Relaxed structures from a DFT study of gaseous TiClBr; name: bromochlorotitanium

They can include metastable forms and fragments. An ion may have rearranged or come apart. Learned potentials proposed many of the starting structures.

The neutral form of TiClBr (1 Br, 1 Cl and 1 Ti atoms, triplet), relaxed in ωB97X-D3(BJ):
3
pbc="F F F"
Ti -0.031 -0.035 -0.014
Cl -1.322 -1.803 -0.524
Br 1.354 1.838 0.538

The cation of TiClBr (1 Br, 1 Cl and 1 Ti atoms, charge +1, doublet), relaxed in ωB97X-D3(BJ):
3
pbc="F F F"
Ti 0.351 -0.158 -0.573
Cl -1.308 -1.421 -0.176
Br 0.957 1.579 0.749

The anion of TiClBr (1 Br, 1 Cl and 1 Ti atoms, charge -1, quartet), relaxed in ωB97X-D3(BJ):
3
pbc="F F F"
Ti -0.019 -0.054 0.002
Cl -1.408 -1.905 -0.54
Br 1.427 1.959 0.538
